Relaxed structures: amorphous In50Sn25W18Ga7 oxide

A learned potential made each cell by melting and quenching, and DFT then relaxed it at 0 K.

A cell of the glass, with its volume free (Ga2In18O66Sn9W6), relaxed in r2SCAN+rVV10:
101
Lattice="10.9791 0 0 0 10.9791 0 0 0 10.9791" pbc="T T T"
In 4.233 5.574 0.235
Sn 4.84 2.424 0.275
Sn 0.6 2.65 0.327
O 2.729 3.06 0.403
O 3.538 7.496 0.36
O 4.834 0.442 0.573
O 9.725 1.835 0.605
O 8.875 7.063 0.636
O 6.222 6.112 0.879
O 10.677 4.47 1.016
O 10.282 9.409 0.977
In 2.711 0.021 1.094
Sn 1.69 7.268 1.219
O 7.376 0.834 1.343
Ga 6.228 10.249 1.288
O 4.988 3.876 1.808
W 9.486 8.264 1.955
O 2.113 9.113 1.96
O 2.679 5.672 2.075
O 7.818 9.097 2.215
O 8.148 4.101 2.282
O 10.895 7 2.27
O 0.855 2.712 2.361
O 0.783 0.252 2.49
O 3.404 1.43 2.56
In 2.907 3.472 2.576
Ga 10.081 4.476 2.743
Sn 6.616 5.348 2.672
O 5.31 9.846 2.852
In 7.8 2.144 3.133
O 5.272 6.771 3.309
O 9.237 0.586 3.487
W 10.977 1.476 3.627
O 7.993 6.723 3.56
Sn 1.281 9.604 3.737
O 9.748 2.903 3.768
In 6.501 8.385 3.824
O 10.234 8.86 3.81
In 4.566 0.42 3.977
In 3.387 6.418 4.008
O 6.015 1.967 4.052
O 0.17 5.007 4.194
O 1.793 7.733 4.238
O 3.358 4.312 4.532
O 6.578 4.637 4.627
O 2.774 10.483 4.719
O 1.255 2.258 4.773
O 0.198 0.037 4.997
In 0.104 6.881 4.986
In 9.102 10.264 5.14
O 7.056 9.736 5.282
In 5.139 3.399 5.468
In 7.89 5.926 5.627
O 4.132 7.422 5.699
In 1.508 4.132 5.827
O 4.301 1.35 5.882
O 8.663 1.53 6.146
O 9.421 7.206 6.076
In 1.945 0.852 6.208
O 1.531 6.087 6.551
O 6.662 7.287 6.668
O 10.719 3.401 6.813
O 8.035 4.203 7.046
O 2.676 2.9 7.123
O 9.159 9.899 7.148
O 5.02 5.25 7.229
W 9.157 2.772 7.278
W 4.885 7.064 7.254
O 5.682 2.775 7.435
In 7.168 9.475 7.487
O 3.227 10.889 7.692
O 0.6 0.772 7.792
W 4.652 1.186 7.766
In 9.819 8.118 7.997
O 5.293 8.857 8.037
O 6.079 0.258 8.156
O 3.32 7.632 8.28
O 0.83 8.756 8.34
O 10.536 6.192 8.414
Sn 1.51 6.749 8.576
In 6.436 4.291 8.782
O 8.901 2.273 9.01
O 8.049 8.207 9.006
Sn 1.528 10.563 9.004
In 2.543 3.497 9.091
O 3.96 1.754 9.358
O 5.465 6.706 9.392
O 0.449 3.6 9.596
O 2.644 5.451 9.567
O 7.986 5.318 9.71
Sn 4.397 8.557 9.864
O 4.775 4.019 9.989
O 8.29 10.782 9.952
O 2.933 9.848 10.233
O 6.729 2.433 10.341
In 10.088 5.437 10.285
Sn 7.211 7.111 10.415
O 0.691 7.033 10.544
O 1.287 0.796 10.689
W 8.227 1.348 10.686
O 6.09 8.932 10.946

A cell of the glass, with its volume free (Ga3In17O66Sn9W6), relaxed in r2SCAN+rVV10:
101
Lattice="10.9777 0 0 0 10.9777 0 0 0 10.9777" pbc="T T T"
In 1.456 2.279 0.004
O 7.736 1.685 0.065
O 7.459 7.744 0.092
O 10.664 7.768 0.052
Sn 9.62 0.597 0.162
O 10.301 2.627 0.442
In 6.57 3.359 0.433
O 8.302 4.739 0.429
O 2.441 10.153 0.501
O 0.065 5.082 0.573
O 7.91 10.214 0.557
O 5.614 5.191 0.749
O 2.232 6.57 0.749
O 4.864 9.31 0.671
Ga 7.176 6.164 0.949
In 3.587 5.102 1.113
O 10.861 10.331 1.24
W 0.534 6.89 1.347
O 5.484 1.878 1.621
Ga 7.798 8.776 1.727
Sn 7.081 0.716 1.901
O 1.614 1.273 1.971
In 9.728 4.044 2.032
W 1.507 10.343 2.117
O 9.048 0.9 2.195
O 1.005 8.369 2.307
O 3.442 3.55 2.399
O 7.79 3.207 2.497
O 10.095 6.275 2.536
O 7.356 7.049 2.604
O 6.56 9.907 2.772
In 4.804 8.866 2.932
O 4.208 6.837 3.013
O 9.121 8.992 3.036
O 3.094 9.943 3.015
Ga 4.87 2.629 3.235
O 0.213 3.679 3.43
O 1.677 6.025 3.463
In 1.955 2.666 3.583
O 0.727 10.554 3.908
In 9.669 10.948 3.882
O 6.713 1.339 3.972
Sn 8.94 7.249 3.982
O 5.946 3.817 4.158
O 3.687 1.621 4.285
O 8.81 4.742 4.341
W 7.861 3.153 4.405
W 3.166 6.355 4.449
O 9.152 1.936 4.712
O 3.447 4.591 4.813
In 0.095 5.167 4.87
O 10.642 7.208 5.093
O 2.669 8.04 5.179
O 5.596 8.945 5.201
In 6.353 10.918 5.436
In 0.747 9.038 5.485
O 9.611 9.761 5.57
O 1.521 2.479 5.711
O 7.985 6.92 5.664
O 4.676 6.482 5.813
In 5.259 4.403 6.121
Sn 3.164 1.363 6.229
O 7.256 3.275 6.178
O 1.733 5.744 6.262
O 2.157 10.439 6.469
O 4.707 0.174 6.638
O 10.29 4.205 6.559
Sn 6.346 7.39 6.583
In 3.936 9.214 6.784
O 7.572 0.353 7.058
O 4.407 2.785 7.055
O 10.716 0.79 7.291
Sn 0.297 2.655 7.327
In 8.369 4.712 7.341
O 6.494 5.563 7.465
Sn 9.29 10.313 7.45
W 2.291 6.082 7.935
O 2.998 7.666 7.873
O 0.097 9.111 7.857
O 5.683 8.58 7.999
O 2.319 1.75 8.144
O 8.438 8.56 8.192
O 3.584 4.91 8.379
In 1.329 10.74 8.477
O 8.747 3.097 8.73
In 7.271 1.523 8.856
O 9.231 5.767 8.942
Sn 3.86 2.921 9.026
O 0.901 6.281 8.996
In 10.141 7.582 8.977
O 3.261 9.871 8.984
O 0.593 3.513 9.091
O 8.817 0.003 9.317
O 5.799 2.935 9.474
In 7.055 9.222 9.636
O 5.743 10.903 9.681
Sn 9.91 4.214 10.028
O 0.449 0.696 10.079
O 3.58 1.261 10.505
W 4.076 10.478 10.471
O 2.903 3.73 10.614

A cell of the glass, with its volume free (Ga2In18O67Sn8W7), relaxed in r2SCAN+rVV10:
102
Lattice="11.1528 0 0 0 11.1528 0 0 0 11.1528" pbc="T T T"
Sn 7.066 8.511 0.035
O 8.523 3.507 0.236
O 4.226 3.62 0.41
O 6.341 5.187 0.359
W 9.985 10.53 0.432
O 10.119 1.14 0.721
In 6.519 3.163 0.681
O 3.163 9.501 0.71
O 1.095 7.023 0.907
O 8.147 7.182 1.143
O 8.361 9.875 1.078
O 1.662 4.526 1.298
Sn 2.659 2.787 1.473
In 10.239 7.533 1.485
O 3.636 6.696 1.806
O 5.98 8.933 1.807
In 1.804 10.999 1.789
O 10.967 9.734 1.947
O 3.647 1.026 2.024
Sn 4.09 8.585 2.246
O 9.651 5.522 2.296
O 6.124 2.173 2.439
O 1.138 1.807 2.475
Sn 1.829 6.03 2.631
O 8.285 0.436 3.166
In 7.3 9.752 3.155
O 3.59 3.165 3.347
O 2.594 9.658 3.298
O 6.858 5.442 3.369
W 4.842 1.618 3.533
W 8.442 6.126 3.489
O 0.39 7.232 3.462
O 8.479 7.932 3.626
O 5.345 10.903 3.668
O 0.878 4.566 3.94
Ga 0.432 2.669 3.957
O 9.872 2.161 4.216
O 4.658 8.445 4.252
O 2.976 6.12 4.38
In 0.891 9.032 4.461
O 10.806 10.677 4.629
W 9.289 0.484 4.69
O 3.444 0.73 4.891
O 5.436 2.347 5.059
In 2.703 4.011 5.083
O 9.262 5.548 5.059
O 7.975 10.097 5.101
W 4.036 10.196 5.123
In 0.154 6.018 5.511
O 1.359 2.454 5.56
Sn 4.498 6.84 5.583
O 2.607 9.442 5.941
O 0.623 7.877 6.133
O 7.25 4.385 6.165
O 4.315 4.811 6.211
O 6.323 7.198 6.228
O 9.026 0.875 6.443
O 5.204 10.079 6.407
In 7.369 8.897 6.683
O 9.922 3.469 6.829
O 1.495 4.947 6.802
In 5.679 3.367 6.927
W 8.735 4.737 7.132
O 3.34 7.087 7.234
O 9.717 6.263 7.419
O 9.318 8.884 7.532
In 0.721 3.008 7.552
Ga 1.756 8.454 7.566
O 5.821 1.537 7.822
In 10.009 10.841 7.843
O 0.802 10.131 7.854
Sn 3.193 5.169 8.01
O 7.288 10.497 8.02
O 2.768 3.085 8.167
O 11.095 1.382 8.677
O 4.927 4.19 8.803
O 8.117 4.525 8.771
O 0.753 7.407 8.91
Sn 9.876 7.628 9.014
W 6.81 0.703 9.076
O 2.762 9.081 9.111
In 1.692 0.3 9.227
O 8.264 1.679 9.172
O 3.755 0.495 9.253
O 0.109 3.872 9.442
O 7.905 7.539 9.597
Sn 3.965 2.495 9.76
O 2.82 5.758 9.887
O 9.422 10.689 9.881
In 4.391 9.758 10.086
In 9.946 2.512 10.25
O 5.815 1.784 10.422
O 6.359 10.378 10.379
O 10.12 6.167 10.499
In 0.874 5.36 10.583
O 5.22 7.832 10.63
In 1.461 8.551 10.646
O 2.231 2.029 10.8
In 8.215 5.529 10.811
O 10.425 8.673 10.803
O 0.903 10.654 11.02
In 4.492 5.857 11.137

A cell of the glass, with its volume free (Ga3In17O66Sn9W6), relaxed in r2SCAN+rVV10:
101
Lattice="11.0585 0 0 0 11.0585 0 0 0 11.0585" pbc="T T T"
O 2.058 7.493 0.142
O 6.977 2.15 0.24
O 9.067 4.716 0.354
O 2.162 10.355 0.437
O 9.531 7.646 0.55
O 3.902 2.278 0.619
O 2.25 4.44 0.598
O 4.723 6.048 0.554
O 5.074 10.855 0.688
O 7.337 6.299 1.427
Ga 2.3 8.859 1.458
In 8.88 9.415 1.628
O 9.645 2.368 1.729
O 0.169 5.642 1.748
O 3.978 8.199 1.736
O 6.765 8.913 1.699
O 10.637 10.661 1.745
O 1.375 1.849 1.777
In 5.653 1.847 1.806
Sn 2.704 3.288 2.171
In 5.695 5.5 2.331
O 6.575 3.599 2.457
Sn 5.113 9.576 2.575
O 1.197 8.345 2.828
Sn 10.946 1.23 2.904
O 3.822 4.865 3.01
W 0.237 6.758 3.039
O 5.947 0.306 3.226
In 8.455 3.19 3.204
O 4.152 2.311 3.342
O 9.646 7.33 3.431
O 3.318 10.31 3.414
O 8.7 9.841 3.607
O 8.318 5.1 4.046
O 2.017 3.427 4.224
O 5.885 6.339 4.341
O 10.374 2.653 4.365
O 0.91 5.831 4.401
O 0.329 0.058 4.483
O 5.782 9.136 4.505
O 7.966 1.63 4.584
In 4.188 0.704 4.716
Sn 7.285 10.736 4.669
Sn 3.966 3.921 4.818
In 1.846 9.624 4.871
In 9.426 8.549 5.19
O 6.037 3.955 5.27
O 3.023 7.888 5.344
Ga 0.615 3.534 5.42
W 7.309 5.418 5.49
Sn 4.95 7.593 5.62
O 0.359 8.352 5.787
O 8.043 7.097 5.949
O 5.949 0.482 6.035
In 10.245 0.772 6.12
O 3.859 2.349 6.085
O 8.63 10.254 6.117
O 3.503 5.336 6.202
O 2.951 10.908 6.224
In 1.66 6.519 6.296
In 7.149 2.303 6.429
O 8.279 4.326 6.626
O 0.83 2.117 6.698
O 0.262 4.867 6.708
O 6.046 6.063 7.019
O 5.395 8.519 7.271
Sn 2.594 1.494 7.432
O 8.861 1.53 7.436
O 0.404 10.529 7.402
O 5.926 3.141 7.844
O 9.54 8.313 7.763
In 5.43 10.51 7.795
In 4.596 4.748 7.991
In 9.817 4.57 8.15
O 1.379 7.6 8.102
In 7.375 7.595 8.057
W 0.115 8.894 8.123
O 2.947 3.331 8.432
O 3.815 0.39 8.742
O 7.164 9.661 8.669
O 6.486 1.063 9.014
In 8.492 0.236 9.112
O 3.481 6.112 9.137
O 8.804 6.107 9.098
O 8.358 3.367 9.335
W 6.661 2.854 9.657
O 11.003 3.865 9.761
O 11.047 9.429 9.822
O 1.769 1.427 9.912
O 5.587 4.232 10.002
O 9.955 1.366 10.139
Sn 1.84 3.456 10.054
O 6.998 7.334 10.139
O 4.511 8.633 10.063
W 3.727 7.102 10.619
Sn 3.501 0.548 10.741
In 6.452 9.361 10.732
In 0.302 0.144 10.944
Ga 9.665 3.014 10.951
O 8.278 10.366 10.971
W 8.399 6.376 11.052

A cell of the glass, with its volume free (Ga2In18O66Sn9W6), relaxed in r2SCAN+rVV10:
101
Lattice="10.9276 0 0 0 10.9276 0 0 0 10.9276" pbc="T T T"
O 5.917 2.181 0.136
In 10.079 10.502 0.205
In 5.981 4.22 0.615
O 7.12 7.787 0.645
O 7.961 5.034 0.841
In 0.094 6.922 0.847
O 3.117 3.368 0.892
O 1.814 5.549 0.85
O 3.776 8.454 1.005
O 5.215 0.007 1.125
In 1.688 1.685 1.183
O 8.099 10.503 1.271
O 8.536 2.117 1.582
Sn 6.724 1.226 1.767
Sn 9.519 3.881 1.827
O 9.716 8.539 1.819
W 7.794 8.719 1.905
O 0.213 10.905 1.954
O 5.056 5.518 2.113
In 3.245 6.679 2.056
O 0.153 2.697 2.233
O 10.315 5.584 2.42
O 1.336 7.566 2.416
Sn 4.345 9.73 2.491
O 5.876 2.958 2.644
O 6.342 9.335 2.835
O 2.859 1.801 2.905
In 3.824 3.637 3.01
Sn 0.357 9.184 3.101
In 9.775 1.2 3.192
O 2.354 9.85 3.312
O 2.598 5.233 3.447
O 7.902 7.514 3.465
O 4.301 7.885 3.612
O 7.286 0.87 3.736
In 5.992 6.612 3.7
O 9.018 3.092 4.036
In 0.757 5.908 4.069
O 4.549 10.863 4.19
O 9.871 10.214 4.268
In 6.911 2.929 4.548
In 2.547 0.886 4.624
O 10.852 7.818 4.583
O 6.594 4.972 4.742
O 0.311 1.523 4.962
In 2.882 8.604 5.028
Ga 6.162 0.133 5.099
O 4.125 3.404 5.153
In 8.831 8.314 5.204
O 0.003 4.673 5.653
O 2.393 6.785 5.731
O 1.667 10.179 5.751
Sn 9.948 2.896 5.876
O 6.134 7.198 6.027
O 6.054 1.739 6.117
O 6.942 9.686 6.076
O 8.756 6.45 6.172
Sn 10.683 10.849 6.196
O 9.022 1.056 6.467
O 4.242 9.505 6.451
O 3.016 1.554 6.562
O 8.142 3.648 6.603
Sn 7.083 5.441 6.643
O 9.597 9.255 6.904
W 4.036 3.19 6.952
Ga 10.208 5.707 7
O 5.645 4.162 7.339
W 5.495 8.429 7.275
O 2.914 4.496 7.407
O 0.182 2.655 7.559
Sn 2.412 6.688 7.688
In 2.654 10.712 7.678
O 0.364 6.883 7.769
O 4.429 7.195 8.015
In 8.019 10.425 7.971
In 6.996 2.5 8.066
O 0.576 10.85 8.059
O 2.141 8.661 8.332
O 9.757 4.598 8.487
O 7.596 6.145 8.547
O 6.675 8.778 8.52
O 4.322 2.27 8.603
In 10.889 8.762 8.641
O 6.561 0.671 8.875
O 8.999 1.955 9.019
O 4.214 10.127 9.015
W 10.557 2.721 9.301
O 9.225 9.732 9.505
O 1.556 3.469 9.611
O 2.285 6.228 9.575
O 7.293 3.881 9.664
W 8.547 5.264 9.837
Sn 4.804 0.84 10.052
O 4.473 4.844 10.195
O 9.587 6.699 10.33
W 2.693 4.601 10.446
In 2.727 9.247 10.354
O 0.177 1.409 10.48
O 9.975 3.962 10.703
O 0.674 8.837 10.725
O 2.851 0.476 10.81

A cell of the glass, with its volume free (Ga3In17O67Sn8W7), relaxed in r2SCAN+rVV10:
102
Lattice="10.9403 0 0 0 10.9403 0 0 0 10.9403" pbc="T T T"
Sn 10.896 8.395 0.047
O 4.426 0.382 0.128
W 0.982 0.829 0.297
O 10.031 4.012 0.446
In 8.475 5.768 0.534
O 3.778 5.899 0.452
In 0.794 5.372 0.636
O 4.858 8.276 0.768
O 8.173 1.203 0.882
O 6.378 5.854 0.905
O 5.86 2.96 1.051
O 1.411 7.368 1.091
Ga 8.918 2.799 1.233
O 1.821 2.244 1.289
In 3.924 2.171 1.348
O 9.632 9.172 1.387
In 5.767 10.107 1.369
O 2.359 10.587 1.736
O 10.911 0.437 1.753
O 9.633 6.484 2.053
In 3.297 7.41 2.105
O 7.966 4.145 2.174
Sn 8.939 0.095 2.332
Sn 5.882 4.538 2.3
O 3.947 3.858 2.645
O 0.952 4.618 2.608
O 7.358 9.782 2.632
O 4.705 0.635 2.763
O 9.616 2.239 2.939
O 4.918 6.201 3.249
In 8.999 8.232 3.204
O 4 9.04 3.213
In 0.757 2.554 3.284
Ga 10.626 5.748 3.414
W 2.901 10.5 3.424
O 7.186 1.664 3.822
O 2.309 6.622 3.849
O 2.438 1.334 3.871
O 7.465 6.972 3.887
Sn 8.259 3.352 4.094
O 9.558 10.168 4.087
Sn 3.183 4.85 4.186
O 6.484 4.393 4.26
O 10.518 7.305 4.367
O 1.503 9.758 4.364
Sn 5.433 1.256 4.619
O 9.826 4.538 4.583
W 6.06 6.467 4.865
O 1.742 3.776 5.053
O 0.153 1.674 5.151
O 4.245 2.753 5.227
In 1.33 7.812 5.347
O 4.122 10.781 5.254
O 5.524 8.049 5.442
O 4.369 5.517 5.653
Sn 10.677 10.707 5.685
In 2.229 1.851 6.071
O 8.592 2.86 6.08
In 0.06 4.27 6.316
O 6.867 5.817 6.354
O 6.291 1.06 6.495
O 10.901 8.912 6.714
O 8.978 0.28 6.778
O 0.896 6.199 6.779
O 2.841 8.318 6.822
In 4.702 9.397 6.763
O 1.325 0.192 6.93
In 4.814 3.851 6.899
W 7.9 1.656 7.201
O 0.874 2.965 7.748
O 3.588 2.078 7.768
O 6.644 3.495 7.764
O 9.596 4.932 7.808
O 6.588 9.413 7.845
O 3.296 4.693 8.008
In 10.309 7.166 8.018
In 2.609 6.578 8.08
O 8.246 7.258 8.135
Sn 7.591 5.354 8.153
In 1.617 9.634 8.238
O 3.781 10.337 8.451
O 8.579 2.079 8.795
Ga 2.419 3.342 8.952
O 5.915 1.332 9.084
O 4.214 7.555 9.139
O 1.13 7.792 9.107
O 5.731 5.457 9.249
W 4.181 0.962 9.318
In 10.243 3.492 9.303
W 7.605 8.947 9.266
O 9.413 9.19 9.385
O 2.263 1.234 9.819
O 1.238 4.491 9.82
O 8.008 4.415 9.922
In 6.152 3.357 9.972
O 4 2.909 10.114
O 10.662 1.643 10.343
O 6.967 7.528 10.255
O 10.123 6.628 10.353
O 0.984 10.046 10.383
W 5.094 6.772 10.519
O 6.969 10.066 10.493
